Relaxed structures: P-3m1 SrZn2P2(10-11) on P42/mnm MnF2(100)

2 cells of SrZn2P2(10-11) on 4 of MnF2(100), with [2-1-1-3] along [01-2]; the film is strained by +2.1% and −3.2% in the plane and +0.5% along its normal. The learned potential PET-MAD placed the film on the substrate, for up to three pairs of terminations. DFT then relaxed up to 6 Å on each side of the interface, with the rest of the substrate held and the rest of the film rigid, and the same atoms of each slab alone.

The interface (64 F, 32 Mn, 28 P, 14 Sr and 28 Zn atoms), relaxed in r2SCAN+rVV10:
166
Lattice="6.5793 4.8354 0 -6.5793 4.8354 0 0 0 56" pbc="T T F"
F 0 1.47 7.606
F -3.29 6.305 7.606
F 0 6.305 7.606
F 3.29 6.305 7.606
Mn -1.645 2.418 8.554
Mn 1.645 2.418 8.554
Mn -1.645 7.253 8.554
Mn 1.645 7.253 8.554
F -3.29 3.366 9.502
F 0 3.366 9.502
F 3.29 3.366 9.502
F 0 8.201 9.502
F -4.934 5.784 10.024
F -1.645 5.784 10.024
F 1.645 5.784 10.024
F 4.934 5.784 10.024
Mn 0 0 10.972
Mn -3.29 4.835 10.972
Mn 0 4.835 10.972
Mn 3.29 4.835 10.972
F -4.934 3.887 11.92
F -1.645 3.887 11.92
F 1.645 3.887 11.92
F 4.934 3.887 11.92
F 0 1.47 12.441
F -3.29 6.305 12.441
F 0 6.305 12.441
F 3.29 6.305 12.441
Mn -1.645 2.418 13.389
Mn 1.645 2.418 13.389
Mn -1.645 7.253 13.389
Mn 1.645 7.253 13.389
F -3.29 3.366 14.338
F 0 3.366 14.338
F 3.29 3.366 14.338
F 0 8.201 14.338
F -4.934 5.784 14.859
F -1.645 5.784 14.859
F 1.645 5.784 14.859
F 4.934 5.784 14.859
Mn 0 0 15.807
Mn -3.29 4.835 15.807
Mn 0 4.835 15.807
Mn 3.29 4.835 15.807
F -4.934 3.887 16.755
F -1.645 3.887 16.755
F 1.645 3.887 16.755
F 4.934 3.887 16.755
F 0 1.47 17.277
F -3.29 6.305 17.277
F 0 6.305 17.277
F 3.29 6.305 17.277
Mn -1.645 2.418 18.225
Mn 1.645 2.418 18.225
Mn -1.645 7.253 18.225
Mn 1.645 7.253 18.225
F -3.29 3.366 19.173
F 0 3.366 19.173
F 3.29 3.366 19.173
F 0 8.201 19.173
F -4.934 5.784 19.694
F -1.645 5.784 19.694
F 1.645 5.784 19.694
F 4.934 5.784 19.694
Mn 0 0 20.642
Mn -3.29 4.835 20.642
Mn 0 4.835 20.642
Mn 3.29 4.835 20.642
F 4.94 3.778 21.443
F -4.928 3.796 21.494
F -1.652 3.833 21.535
F 1.647 3.817 21.473
F -3.356 6.291 22.113
F 0.064 6.132 22.222
F 3.364 6.271 22.178
F -0.049 1.27 22.519
Mn -1.637 7.139 22.945
Mn 1.641 2.597 23.083
Mn 1.717 7.187 23.098
Mn -1.725 2.601 23.21
F 0.012 8.271 23.576
F 3.422 3.517 23.769
F -0.041 3.676 23.783
F -3.393 3.631 23.911
F -4.747 6.06 24.579
Mn 0.039 0.248 24.711
F -1.689 5.992 24.713
F 1.819 5.907 24.775
F 4.704 6.042 24.792
Mn -0.013 4.956 25.539
Mn 3.423 4.399 25.587
Mn -3.322 4.946 25.684
F 1.536 3.567 25.836
F -1.136 8.759 25.885
F -1.722 3.676 26.018
F -5.143 4.002 25.991
Sr 3.589 6.984 27.587
Zn 1.313 3.97 27.949
Zn -1.934 6.67 27.929
P 0.377 6.133 27.956
Sr 0.138 9.09 28.042
P 3.64 3.93 28.169
P -3.376 4.943 28.441
P -0.157 2.309 28.573
Zn -1.094 4.42 29.328
Zn 2.083 1.983 29.419
Zn 0.678 6.492 30.479
Zn 3.968 4.154 30.562
P 2.971 6.198 31.214
P -0.295 8.576 31.201
Sr -3.857 4.283 31.44
Sr -0.6 1.859 31.479
P 2.499 2.443 31.696
P -0.806 4.85 31.667
Zn 1.519 4.537 32.403
Zn -1.756 6.939 32.403
Zn 3.224 6.501 33.657
Zn -0.066 8.918 33.657
P -1.01 1.346 34.415
P -4.3 3.764 34.415
Sr 2.024 1.888 34.612
Sr -1.265 4.305 34.612
P 1.768 4.849 34.811
P -1.522 7.266 34.811
Zn 4.111 4.53 35.568
Zn 0.821 6.948 35.568
Zn -0.731 1.656 36.828
Zn -4.021 4.074 36.828
P 1.614 1.337 37.585
P -1.675 3.755 37.585
Sr 1.359 4.296 37.782
Sr -1.931 6.714 37.782
P 4.392 4.84 37.981
P 1.102 7.257 37.981
Zn 3.446 6.939 38.738
Zn 0.156 9.357 38.738
Zn 1.893 1.647 39.997
Zn -1.396 4.065 39.997
P 0.949 3.746 40.755
P -2.341 6.164 40.755
Sr 3.983 4.287 40.951
Sr 0.694 6.705 40.951
P -2.853 2.413 41.151
P -6.142 4.831 41.151
Zn -0.509 2.094 41.907
Zn -3.799 4.512 41.907
Zn 1.228 4.056 43.167
Zn -2.062 6.474 43.167
P 3.553 3.744 43.878
P 0.263 6.162 43.878
Sr 3.295 6.719 44.094
Sr 0.005 9.137 44.094
P -0.254 2.422 44.34
P -3.544 4.84 44.34
Zn 2.095 2.108 45.071
Zn -1.195 4.526 45.071
Zn 3.872 4.202 46.215
Zn 0.582 6.62 46.215
P 2.885 6.224 47.092
P -0.405 8.641 47.092
Sr -0.673 1.893 47.344
Sr -3.962 4.311 47.344
P 2.359 2.419 47.503
P -0.931 4.837 47.503
Zn 1.415 4.535 47.688
Zn -1.875 6.953 47.688

The strained slab of P-3m1 SrZn2P2(10-11) alone (28 P, 14 Sr and 28 Zn atoms), relaxed in r2SCAN+rVV10:
70
Lattice="6.5793 4.8354 0 -6.5793 4.8354 0 0 0 33.6" pbc="T T F"
Zn 1.456 4.833 6.914
Zn -1.833 7.251 6.914
P 3.801 4.532 7.071
P 0.511 6.95 7.071
Sr 0.235 0.208 7.224
Sr -3.055 2.626 7.224
P -0.016 3.14 7.478
P -3.305 5.558 7.478
Zn 2.264 2.726 8.358
Zn -1.025 5.144 8.358
Zn 4.075 4.843 9.497
Zn 0.785 7.261 9.497
P 3.113 6.93 10.243
P -0.177 9.348 10.243
Sr -0.438 2.631 10.479
Sr -3.728 5.049 10.479
P 2.611 3.196 10.691
P -0.678 5.613 10.691
Zn 1.64 5.283 11.419
Zn -1.649 7.701 11.419
Zn -3.22 2.434 12.674
Zn -6.509 4.851 12.674
P -0.874 2.115 13.431
P -4.164 4.532 13.431
Sr 2.16 2.656 13.628
Sr -1.129 5.074 13.628
P 1.904 5.617 13.827
P -1.386 8.035 13.827
Zn 4.247 5.299 14.584
Zn 0.957 7.716 14.584
Zn -0.595 2.425 15.844
Zn -3.885 4.842 15.844
P 1.75 2.106 16.601
P -1.539 4.523 16.601
Sr 1.495 5.065 16.798
Sr -1.794 7.482 16.798
P 4.528 5.608 16.997
P 1.238 8.026 16.997
Zn 0.292 0.454 17.754
Zn -2.998 2.872 17.754
Zn 2.029 2.416 19.014
Zn -1.26 4.833 19.014
P 1.085 4.514 19.771
P -2.205 6.932 19.771
Sr 4.12 5.056 19.968
Sr 0.83 7.473 19.968
P 0.573 0.764 20.167
P -2.717 3.181 20.167
Zn -0.373 2.863 20.924
Zn -3.663 5.28 20.924
Zn 1.364 4.824 22.183
Zn -1.926 7.242 22.183
P 3.689 4.512 22.894
P 0.399 6.93 22.894
Sr 0.141 0.234 23.11
Sr -3.148 2.652 23.11
P -0.118 3.191 23.356
P -3.408 5.608 23.356
Zn 2.231 2.876 24.087
Zn -1.059 5.294 24.087
Zn 4.008 4.97 25.231
Zn 0.718 7.388 25.231
P 3.021 6.992 26.108
P -0.269 9.41 26.108
Sr -0.537 2.662 26.36
Sr -3.826 5.079 26.36
P 2.495 3.187 26.52
P -0.795 5.605 26.52
Zn 1.551 5.304 26.704
Zn -1.739 7.721 26.704
